Relaxed structures from a DFT study of the reaction SiCl2(g) → SiCl2* (addition to dangling bonds; the Si atom bridges the two sites) at the two atoms of one dimer (bare Si and bare Si) on otherwise H-covered Si(001)-2×1

They can include metastable forms and reference structures, such as a clean host or a free molecule. Learned potentials proposed many of the starting structures, and made any amorphous part.

A slab (H46Si112), relaxed in r2SCAN+rVV10 with the first 64 atoms held:
158
Lattice="15.3748 0 0 0 15.3748 0 0 0 27.5" pbc="T T F"
H 1.922 0.789 6
H 5.766 0.789 6
H 9.609 0.789 6
H 13.453 0.789 6
H 1.922 3.055 6
H 5.766 3.055 6
H 9.609 3.055 6
H 13.453 3.055 6
H 1.922 4.633 6
H 5.766 4.633 6
H 9.609 4.633 6
H 13.453 4.633 6
H 1.922 6.899 6
H 5.766 6.899 6
H 9.609 6.899 6
H 13.453 6.899 6
H 1.922 8.476 6
H 5.766 8.476 6
H 9.609 8.476 6
H 13.453 8.476 6
H 1.922 10.742 6
H 5.766 10.742 6
H 9.609 10.742 6
H 13.453 10.742 6
H 1.922 12.32 6
H 5.766 12.32 6
H 9.609 12.32 6
H 13.453 12.32 6
H 1.922 14.586 6
H 5.766 14.586 6
H 9.609 14.586 6
H 13.453 14.586 6
Si 1.922 1.922 6.968
Si 5.766 1.922 6.968
Si 9.609 1.922 6.968
Si 13.453 1.922 6.968
Si 1.922 5.766 6.968
Si 5.766 5.766 6.968
Si 9.609 5.766 6.968
Si 13.453 5.766 6.968
Si 1.922 9.609 6.968
Si 5.766 9.609 6.968
Si 9.609 9.609 6.968
Si 13.453 9.609 6.968
Si 1.922 13.453 6.968
Si 5.766 13.453 6.968
Si 9.609 13.453 6.968
Si 13.453 13.453 6.968
Si 0 1.922 8.327
Si 3.844 1.922 8.327
Si 7.687 1.922 8.327
Si 11.531 1.922 8.327
Si 0 5.766 8.327
Si 3.844 5.766 8.327
Si 7.687 5.766 8.327
Si 11.531 5.766 8.327
Si 0 9.609 8.327
Si 3.844 9.609 8.327
Si 7.687 9.609 8.327
Si 11.531 9.609 8.327
Si 0 13.453 8.327
Si 3.844 13.453 8.327
Si 7.687 13.453 8.327
Si 11.531 13.453 8.327
Si 3.874 0 9.682
Si 7.653 0 9.684
Si 11.562 0 9.685
Si 15.34 0 9.686
Si 3.881 3.845 9.687
Si 7.654 3.843 9.682
Si 11.571 3.841 9.677
Si 15.345 3.844 9.684
Si 3.878 7.687 9.686
Si 7.65 7.687 9.687
Si 11.554 7.687 9.689
Si 15.341 7.687 9.686
Si 3.881 11.53 9.687
Si 7.654 11.532 9.682
Si 11.571 11.533 9.677
Si 15.345 11.531 9.684
Si 9.617 3.833 10.94
Si 9.617 11.542 10.94
Si 1.92 0 10.958
Si 9.607 0 10.959
Si 1.925 3.844 10.959
Si 1.922 7.687 10.959
Si 9.6 7.687 10.972
Si 1.925 11.531 10.959
Si 5.762 0 11.122
Si 13.449 0 11.128
Si 5.77 3.85 11.134
Si 13.455 3.84 11.124
Si 5.763 7.687 11.134
Si 13.446 7.687 11.125
Si 5.77 11.525 11.133
Si 13.455 11.535 11.124
Si 1.92 1.922 12.274
Si 9.605 1.923 12.27
Si 9.579 5.747 12.271
Si 1.922 5.766 12.275
Si 1.923 9.609 12.275
Si 9.578 9.628 12.271
Si 1.92 13.453 12.274
Si 9.605 13.452 12.27
Si 5.762 1.921 12.524
Si 13.45 1.923 12.532
Si 5.775 5.77 12.544
Si 13.458 5.764 12.525
Si 5.776 9.605 12.544
Si 13.458 9.61 12.525
Si 5.762 13.454 12.524
Si 13.45 13.452 12.532
Si 0.108 1.922 13.768
Si 3.733 1.922 13.767
Si 7.791 1.923 13.762
Si 11.414 1.922 13.768
Si 11.426 5.714 13.765
Si 0.111 5.764 13.771
Si 3.735 5.768 13.77
Si 7.803 5.809 13.802
Si 0.111 9.61 13.771
Si 3.735 9.607 13.77
Si 7.803 9.566 13.802
Si 11.426 9.66 13.765
Si 0.108 13.453 13.768
Si 3.733 13.453 13.767
Si 7.791 13.451 13.762
Si 11.414 13.453 13.768
Si 10.461 7.687 14.534
Si 0.717 0 14.988
Si 3.125 0 14.987
Si 8.396 0 14.98
Si 10.804 0 14.985
Si 0.718 3.842 14.989
Si 3.127 3.844 14.988
Si 8.367 3.849 14.988
Si 10.773 3.824 15.004
Si 0.715 7.687 14.991
Si 3.123 7.688 14.991
Si 0.718 11.533 14.989
Si 3.127 11.531 14.988
Si 8.367 11.525 14.988
Si 10.773 11.551 15.004
Si 8.26 7.687 15.189
H 0.181 0 16.381
H 3.66 0 16.381
H 7.86 0 16.373
H 11.34 0 16.379
H 0.181 3.842 16.382
H 3.66 3.842 16.382
H 7.846 3.825 16.387
H 11.327 3.843 16.389
H 0.173 7.687 16.382
H 3.654 7.688 16.386
H 0.181 11.532 16.382
H 3.66 11.533 16.382
H 7.846 11.549 16.387
H 11.328 11.532 16.389

A slab (Cl2H46Si113), relaxed in r2SCAN+rVV10 with the first 64 atoms held:
161
Lattice="15.3748 0 0 0 15.3748 0 0 0 27.5" pbc="T T F"
H 1.922 0.789 6
H 5.766 0.789 6
H 9.609 0.789 6
H 13.453 0.789 6
H 1.922 3.055 6
H 5.766 3.055 6
H 9.609 3.055 6
H 13.453 3.055 6
H 1.922 4.633 6
H 5.766 4.633 6
H 9.609 4.633 6
H 13.453 4.633 6
H 1.922 6.899 6
H 5.766 6.899 6
H 9.609 6.899 6
H 13.453 6.899 6
H 1.922 8.476 6
H 5.766 8.476 6
H 9.609 8.476 6
H 13.453 8.476 6
H 1.922 10.742 6
H 5.766 10.742 6
H 9.609 10.742 6
H 13.453 10.742 6
H 1.922 12.32 6
H 5.766 12.32 6
H 9.609 12.32 6
H 13.453 12.32 6
H 1.922 14.586 6
H 5.766 14.586 6
H 9.609 14.586 6
H 13.453 14.586 6
Si 1.922 1.922 6.968
Si 5.766 1.922 6.968
Si 9.609 1.922 6.968
Si 13.453 1.922 6.968
Si 1.922 5.766 6.968
Si 5.766 5.766 6.968
Si 9.609 5.766 6.968
Si 13.453 5.766 6.968
Si 1.922 9.609 6.968
Si 5.766 9.609 6.968
Si 9.609 9.609 6.968
Si 13.453 9.609 6.968
Si 1.922 13.453 6.968
Si 5.766 13.453 6.968
Si 9.609 13.453 6.968
Si 13.453 13.453 6.968
Si 0 1.922 8.327
Si 3.844 1.922 8.327
Si 7.687 1.922 8.327
Si 11.531 1.922 8.327
Si 0 5.766 8.327
Si 3.844 5.766 8.327
Si 7.687 5.766 8.327
Si 11.531 5.766 8.327
Si 0 9.609 8.327
Si 3.844 9.609 8.327
Si 7.687 9.609 8.327
Si 11.531 9.609 8.327
Si 0 13.453 8.327
Si 3.844 13.453 8.327
Si 7.687 13.453 8.327
Si 11.531 13.453 8.327
Si 3.874 0 9.683
Si 7.652 0 9.684
Si 11.564 -0.001 9.683
Si 15.342 0 9.685
Si 3.879 3.845 9.686
Si 7.653 3.846 9.687
Si 11.571 3.843 9.678
Si 15.351 3.844 9.683
Si 3.876 7.687 9.687
Si 7.648 7.686 9.688
Si 11.556 7.687 9.687
Si 15.344 7.686 9.685
Si 3.876 11.532 9.683
Si 7.651 11.529 9.685
Si 11.566 11.532 9.679
Si 15.347 11.533 9.68
Si 9.619 3.833 10.947
Si 1.921 0.003 10.96
Si 1.927 3.848 10.964
Si 1.922 7.685 10.964
Si 9.601 7.677 10.968
Si 1.922 11.534 10.958
Si 9.614 11.537 10.951
Si 9.609 15.371 10.954
Si 5.761 0.003 11.124
Si 13.451 0.001 11.127
Si 5.764 3.85 11.135
Si 13.459 3.834 11.117
Si 5.761 7.683 11.137
Si 13.448 7.684 11.121
Si 5.761 11.533 11.128
Si 13.457 11.543 11.114
Si 1.924 1.925 12.277
Si 9.611 1.917 12.265
Si 9.582 5.75 12.285
Si 1.933 5.767 12.286
Si 1.918 9.613 12.271
Si 9.574 9.607 12.276
Si 1.92 13.456 12.274
Si 9.604 13.453 12.272
Si 5.761 1.923 12.526
Si 13.454 1.921 12.53
Si 13.473 5.756 12.515
Si 5.747 9.612 12.53
Si 13.473 9.619 12.503
Si 5.758 13.457 12.525
Si 13.452 13.454 12.53
Si 5.759 5.766 12.553
Si 11.451 9.68 13.744
Si 0.11 1.925 13.768
Si 3.733 1.928 13.774
Si 7.797 1.93 13.75
Si 11.418 1.923 13.763
Si 11.452 5.687 13.763
Si 0.114 5.762 13.77
Si 3.732 5.774 13.802
Si 7.787 5.759 13.802
Si 0.108 9.617 13.765
Si 3.719 9.61 13.774
Si 7.767 9.614 13.781
Si 0.108 13.457 13.769
Si 3.729 13.456 13.77
Si 7.789 13.462 13.763
Si 11.415 13.458 13.767
Si 10.584 7.69 14.53
Si 0.716 0.003 14.989
Si 3.125 0.004 14.99
Si 8.396 0.011 14.978
Si 10.805 0.005 14.986
Si 0.717 3.842 14.994
Si 3.126 3.844 15.008
Si 8.378 3.825 15.021
Si 10.781 3.81 15.024
Si 0.698 7.692 14.982
Si 3.102 7.7 15.008
Si 8.32 7.699 15.034
Si 0.714 11.536 14.989
Si 3.122 11.535 14.991
Si 8.37 11.542 14.995
Si 10.775 11.555 15.001
H 0.177 0.002 16.381
H 3.659 0 16.383
H 7.858 0.012 16.37
H 11.342 0.003 16.378
H 7.842 3.726 16.401
H 0.168 3.842 16.382
H 3.652 3.829 16.402
H 11.367 3.812 16.393
H 0.148 7.695 16.37
H 3.591 7.736 16.411
H 0.172 11.532 16.38
H 3.656 11.534 16.384
H 11.333 11.517 16.383
H 7.849 11.555 16.393
Cl 6.042 6.144 17.033
Si 7.709 7.46 17.415
Cl 9.254 6.029 17.865

A slab (Cl2H46Si113), relaxed in r2SCAN+rVV10 with the first 64 atoms held:
161
Lattice="15.3748 0 0 0 15.3748 0 0 0 27.5" pbc="T T F"
H 1.922 0.789 6
H 5.766 0.789 6
H 9.609 0.789 6
H 13.453 0.789 6
H 1.922 3.055 6
H 5.766 3.055 6
H 9.609 3.055 6
H 13.453 3.055 6
H 1.922 4.633 6
H 5.766 4.633 6
H 9.609 4.633 6
H 13.453 4.633 6
H 1.922 6.899 6
H 5.766 6.899 6
H 9.609 6.899 6
H 13.453 6.899 6
H 1.922 8.476 6
H 5.766 8.476 6
H 9.609 8.476 6
H 13.453 8.476 6
H 1.922 10.742 6
H 5.766 10.742 6
H 9.609 10.742 6
H 13.453 10.742 6
H 1.922 12.32 6
H 5.766 12.32 6
H 9.609 12.32 6
H 13.453 12.32 6
H 1.922 14.586 6
H 5.766 14.586 6
H 9.609 14.586 6
H 13.453 14.586 6
Si 1.922 1.922 6.968
Si 5.766 1.922 6.968
Si 9.609 1.922 6.968
Si 13.453 1.922 6.968
Si 1.922 5.766 6.968
Si 5.766 5.766 6.968
Si 9.609 5.766 6.968
Si 13.453 5.766 6.968
Si 1.922 9.609 6.968
Si 5.766 9.609 6.968
Si 9.609 9.609 6.968
Si 13.453 9.609 6.968
Si 1.922 13.453 6.968
Si 5.766 13.453 6.968
Si 9.609 13.453 6.968
Si 13.453 13.453 6.968
Si 0 1.922 8.327
Si 3.844 1.922 8.327
Si 7.687 1.922 8.327
Si 11.531 1.922 8.327
Si 0 5.766 8.327
Si 3.844 5.766 8.327
Si 7.687 5.766 8.327
Si 11.531 5.766 8.327
Si 0 9.609 8.327
Si 3.844 9.609 8.327
Si 7.687 9.609 8.327
Si 11.531 9.609 8.327
Si 0 13.453 8.327
Si 3.844 13.453 8.327
Si 7.687 13.453 8.327
Si 11.531 13.453 8.327
Si 3.876 0 9.684
Si 7.654 0 9.684
Si 11.565 -0.001 9.683
Si 15.343 0 9.684
Si 3.877 3.844 9.684
Si 7.652 3.844 9.685
Si 11.566 3.842 9.681
Si 15.346 3.844 9.684
Si 3.877 7.687 9.686
Si 7.656 7.687 9.688
Si 11.562 7.687 9.685
Si 15.344 7.687 9.684
Si 3.876 11.531 9.684
Si 7.651 11.531 9.684
Si 11.561 11.531 9.683
Si 15.343 11.533 9.681
Si 1.922 0.003 10.959
Si 1.924 3.847 10.961
Si 9.611 3.836 10.952
Si 1.923 7.687 10.961
Si 9.611 7.684 10.966
Si 1.921 11.534 10.956
Si 9.605 11.532 10.958
Si 9.61 15.372 10.956
Si 5.765 0 11.127
Si 13.454 0.001 11.124
Si 5.763 3.845 11.129
Si 13.455 3.839 11.121
Si 5.766 7.686 11.131
Si 13.453 7.687 11.123
Si 5.763 11.532 11.128
Si 13.453 11.538 11.118
Si 1.924 1.924 12.276
Si 9.612 1.918 12.27
Si 1.929 5.767 12.281
Si 9.615 5.756 12.274
Si 1.918 9.613 12.27
Si 9.603 9.608 12.281
Si 1.921 13.455 12.274
Si 9.607 13.452 12.274
Si 5.764 1.922 12.529
Si 13.454 1.921 12.527
Si 5.758 5.766 12.537
Si 13.46 5.76 12.519
Si 5.755 9.609 12.531
Si 13.459 9.617 12.512
Si 5.764 13.453 12.53
Si 13.453 13.455 12.526
Si 0.11 1.924 13.768
Si 3.734 1.926 13.772
Si 7.8 1.92 13.761
Si 11.423 1.922 13.765
Si 7.798 5.737 13.761
Si 11.437 5.745 13.764
Si 0.108 5.763 13.764
Si 3.733 5.773 13.791
Si 0.104 9.617 13.76
Si 3.724 9.612 13.77
Si 7.784 9.623 13.776
Si 11.437 9.632 13.754
Si 0.108 13.456 13.767
Si 3.732 13.456 13.769
Si 7.796 13.454 13.769
Si 11.421 13.457 13.765
Si 8.443 7.681 14.935
Si 10.829 7.694 14.908
Si 0.717 0.002 14.987
Si 3.125 0.003 14.989
Si 8.406 0.001 14.986
Si 10.814 0.002 14.986
Si 0.716 3.845 14.99
Si 3.124 3.845 14.999
Si 8.41 3.828 14.998
Si 10.816 3.834 14.998
Si 0.695 7.692 14.976
Si 3.097 7.7 14.994
Si 0.713 11.534 14.986
Si 3.121 11.535 14.989
Si 8.408 11.538 14.997
Si 10.817 11.539 14.99
H 0.18 0.001 16.38
H 3.66 0 16.383
H 7.869 0.004 16.379
H 11.351 0.001 16.379
H 0.174 3.845 16.381
H 3.654 3.836 16.394
H 7.866 3.809 16.385
H 11.361 3.831 16.386
H 0.156 7.694 16.368
H 3.584 7.734 16.4
H 0.174 11.531 16.378
H 3.657 11.532 16.382
H 7.875 11.537 16.392
H 11.357 11.534 16.381
Cl 6.008 6.31 17.22
Si 7.768 7.408 17.176
Cl 9.207 6.247 18.117

A slab (Cl2H46Si113), relaxed in r2SCAN+rVV10 with the first 64 atoms held:
161
Lattice="15.3748 0 0 0 15.3748 0 0 0 27.5" pbc="T T F"
H 1.922 0.789 6
H 5.766 0.789 6
H 9.609 0.789 6
H 13.453 0.789 6
H 1.922 3.055 6
H 5.766 3.055 6
H 9.609 3.055 6
H 13.453 3.055 6
H 1.922 4.633 6
H 5.766 4.633 6
H 9.609 4.633 6
H 13.453 4.633 6
H 1.922 6.899 6
H 5.766 6.899 6
H 9.609 6.899 6
H 13.453 6.899 6
H 1.922 8.476 6
H 5.766 8.476 6
H 9.609 8.476 6
H 13.453 8.476 6
H 1.922 10.742 6
H 5.766 10.742 6
H 9.609 10.742 6
H 13.453 10.742 6
H 1.922 12.32 6
H 5.766 12.32 6
H 9.609 12.32 6
H 13.453 12.32 6
H 1.922 14.586 6
H 5.766 14.586 6
H 9.609 14.586 6
H 13.453 14.586 6
Si 1.922 1.922 6.968
Si 5.766 1.922 6.968
Si 9.609 1.922 6.968
Si 13.453 1.922 6.968
Si 1.922 5.766 6.968
Si 5.766 5.766 6.968
Si 9.609 5.766 6.968
Si 13.453 5.766 6.968
Si 1.922 9.609 6.968
Si 5.766 9.609 6.968
Si 9.609 9.609 6.968
Si 13.453 9.609 6.968
Si 1.922 13.453 6.968
Si 5.766 13.453 6.968
Si 9.609 13.453 6.968
Si 13.453 13.453 6.968
Si 0 1.922 8.327
Si 3.844 1.922 8.327
Si 7.687 1.922 8.327
Si 11.531 1.922 8.327
Si 0 5.766 8.327
Si 3.844 5.766 8.327
Si 7.687 5.766 8.327
Si 11.531 5.766 8.327
Si 0 9.609 8.327
Si 3.844 9.609 8.327
Si 7.687 9.609 8.327
Si 11.531 9.609 8.327
Si 0 13.453 8.327
Si 3.844 13.453 8.327
Si 7.687 13.453 8.327
Si 11.531 13.453 8.327
Si 3.876 0 9.683
Si 7.651 0 9.684
Si 11.564 0 9.682
Si 15.344 0 9.683
Si 3.879 3.844 9.686
Si 7.65 3.846 9.688
Si 11.566 3.842 9.677
Si 15.35 3.843 9.681
Si 3.877 7.687 9.689
Si 7.644 7.688 9.688
Si 11.557 7.687 9.684
Si 15.349 7.688 9.684
Si 3.879 11.53 9.686
Si 7.65 11.528 9.688
Si 11.566 11.533 9.677
Si 15.35 11.532 9.681
Si 9.615 3.837 10.949
Si 9.615 11.537 10.95
Si 1.923 0 10.959
Si 9.609 0 10.953
Si 1.926 3.846 10.961
Si 1.924 7.687 10.967
Si 9.601 7.687 10.96
Si 1.926 11.529 10.962
Si 5.762 0 11.128
Si 13.453 0 11.12
Si 13.456 3.833 11.111
Si 5.762 3.852 11.139
Si 5.76 7.687 11.145
Si 13.451 7.687 11.112
Si 5.762 11.523 11.139
Si 13.456 11.542 11.111
Si 1.923 1.922 12.274
Si 9.608 1.92 12.268
Si 1.93 5.764 12.283
Si 9.572 5.763 12.276
Si 1.93 9.611 12.283
Si 9.573 9.611 12.277
Si 1.923 13.453 12.274
Si 9.608 13.455 12.268
Si 5.759 1.923 12.531
Si 13.457 1.919 12.523
Si 13.47 5.758 12.499
Si 13.47 9.617 12.499
Si 5.759 13.452 12.531
Si 13.457 13.456 12.523
Si 5.75 5.769 12.558
Si 5.75 9.606 12.559
Si 11.45 5.704 13.742
Si 11.451 9.67 13.742
Si 0.109 1.921 13.765
Si 3.729 1.926 13.776
Si 7.795 1.921 13.76
Si 11.424 1.915 13.757
Si 0.103 5.757 13.757
Si 3.721 5.774 13.807
Si 7.783 5.768 13.8
Si 0.103 9.618 13.757
Si 3.721 9.601 13.809
Si 7.784 9.607 13.8
Si 3.728 13.449 13.775
Si 0.109 13.454 13.765
Si 7.795 13.453 13.761
Si 11.424 13.46 13.756
Si 10.579 7.688 14.557
Si 0.715 0 14.986
Si 3.123 0 14.99
Si 8.403 0 14.981
Si 10.811 0 14.984
Si 0.708 3.841 14.988
Si 3.117 3.841 15.006
Si 8.391 3.833 15.002
Si 10.793 3.819 14.991
Si 0.672 7.687 14.969
Si 3.07 7.687 15.022
Si 0.707 11.534 14.987
Si 3.115 11.535 15.007
Si 8.392 11.542 15.002
Si 10.793 11.556 14.99
Si 8.307 7.688 15.072
H 0.173 -0.001 16.377
H 3.654 0 16.384
H 7.869 -0.001 16.375
H 11.352 0 16.375
H 0.156 3.842 16.375
H 3.633 3.821 16.404
H 7.906 3.779 16.407
H 11.359 3.852 16.37
H 0.108 7.687 16.351
H 3.501 7.686 16.44
H 0.155 11.533 16.374
H 11.36 11.524 16.37
H 3.63 11.559 16.405
H 7.908 11.594 16.408
Cl 5.904 6.033 16.85
Cl 5.909 9.339 16.856
Si 7.215 7.684 17.336

A slab (Cl2H46Si113), relaxed in r2SCAN+rVV10 with the first 64 atoms held:
161
Lattice="15.3748 0 0 0 15.3748 0 0 0 27.5" pbc="T T F"
H 1.922 0.789 6
H 5.766 0.789 6
H 9.609 0.789 6
H 13.453 0.789 6
H 1.922 3.055 6
H 5.766 3.055 6
H 9.609 3.055 6
H 13.453 3.055 6
H 1.922 4.633 6
H 5.766 4.633 6
H 9.609 4.633 6
H 13.453 4.633 6
H 1.922 6.899 6
H 5.766 6.899 6
H 9.609 6.899 6
H 13.453 6.899 6
H 1.922 8.476 6
H 5.766 8.476 6
H 9.609 8.476 6
H 13.453 8.476 6
H 1.922 10.742 6
H 5.766 10.742 6
H 9.609 10.742 6
H 13.453 10.742 6
H 1.922 12.32 6
H 5.766 12.32 6
H 9.609 12.32 6
H 13.453 12.32 6
H 1.922 14.586 6
H 5.766 14.586 6
H 9.609 14.586 6
H 13.453 14.586 6
Si 1.922 1.922 6.968
Si 5.766 1.922 6.968
Si 9.609 1.922 6.968
Si 13.453 1.922 6.968
Si 1.922 5.766 6.968
Si 5.766 5.766 6.968
Si 9.609 5.766 6.968
Si 13.453 5.766 6.968
Si 1.922 9.609 6.968
Si 5.766 9.609 6.968
Si 9.609 9.609 6.968
Si 13.453 9.609 6.968
Si 1.922 13.453 6.968
Si 5.766 13.453 6.968
Si 9.609 13.453 6.968
Si 13.453 13.453 6.968
Si 0 1.922 8.327
Si 3.844 1.922 8.327
Si 7.687 1.922 8.327
Si 11.531 1.922 8.327
Si 0 5.766 8.327
Si 3.844 5.766 8.327
Si 7.687 5.766 8.327
Si 11.531 5.766 8.327
Si 0 9.609 8.327
Si 3.844 9.609 8.327
Si 7.687 9.609 8.327
Si 11.531 9.609 8.327
Si 0 13.453 8.327
Si 3.844 13.453 8.327
Si 7.687 13.453 8.327
Si 11.531 13.453 8.327
Si 3.877 0 9.684
Si 7.653 0 9.683
Si 11.567 0 9.681
Si 15.345 0 9.682
Si 3.875 3.843 9.684
Si 7.651 3.845 9.685
Si 11.564 3.843 9.682
Si 15.343 3.844 9.684
Si 3.877 7.687 9.687
Si 7.654 7.687 9.688
Si 11.562 7.687 9.685
Si 15.345 7.687 9.685
Si 3.875 11.531 9.684
Si 7.652 11.53 9.685
Si 11.564 11.531 9.682
Si 15.343 11.531 9.684
Si 9.612 0 10.95
Si 1.924 0 10.959
Si 1.922 3.845 10.96
Si 9.61 3.841 10.955
Si 1.923 7.687 10.963
Si 9.609 7.687 10.964
Si 1.922 11.53 10.96
Si 9.61 11.534 10.955
Si 5.765 0 11.126
Si 13.457 0 11.12
Si 5.762 3.844 11.128
Si 13.451 3.842 11.123
Si 5.765 7.687 11.134
Si 13.453 7.687 11.123
Si 5.762 11.531 11.128
Si 13.451 11.533 11.123
Si 1.924 1.922 12.274
Si 9.613 1.918 12.266
Si 1.924 5.765 12.279
Si 9.606 5.763 12.277
Si 1.924 9.61 12.279
Si 9.606 9.611 12.276
Si 1.924 13.453 12.274
Si 9.613 13.457 12.266
Si 5.764 1.922 12.528
Si 13.458 1.919 12.522
Si 5.753 5.763 12.536
Si 13.454 5.765 12.522
Si 5.753 9.612 12.536
Si 13.454 9.609 12.522
Si 5.764 13.453 12.528
Si 13.458 13.456 12.522
Si 0.11 1.921 13.766
Si 3.734 1.923 13.771
Si 7.802 1.917 13.757
Si 11.427 1.916 13.757
Si 7.789 5.739 13.765
Si 0.104 5.762 13.763
Si 3.728 5.768 13.787
Si 11.427 5.757 13.768
Si 0.104 9.613 13.763
Si 3.728 9.607 13.787
Si 7.789 9.635 13.765
Si 11.427 9.618 13.768
Si 0.11 13.454 13.766
Si 3.734 13.451 13.771
Si 7.802 13.458 13.757
Si 11.427 13.459 13.757
Si 8.389 7.687 14.948
Si 10.789 7.687 14.94
Si 0.717 0 14.987
Si 3.126 0 14.988
Si 8.409 0 14.982
Si 10.817 0 14.982
Si 0.713 3.842 14.987
Si 3.121 3.841 14.997
Si 8.42 3.825 14.989
Si 10.823 3.832 14.981
Si 0.696 7.687 14.979
Si 3.098 7.687 15.002
Si 0.713 11.532 14.988
Si 3.121 11.534 14.997
Si 8.42 11.55 14.989
Si 10.824 11.543 14.981
H 0.18 0 16.379
H 3.66 0 16.383
H 7.871 0 16.375
H 11.355 0 16.375
H 0.171 3.841 16.379
H 3.648 3.832 16.393
H 7.907 3.791 16.387
H 11.361 3.832 16.374
H 0.154 7.687 16.37
H 3.583 7.688 16.407
H 0.171 11.533 16.379
H 3.648 11.543 16.393
H 11.361 11.543 16.374
H 7.907 11.583 16.387
Si 7.301 7.687 17.056
Cl 6.049 6.035 17.18
Cl 6.049 9.339 17.18
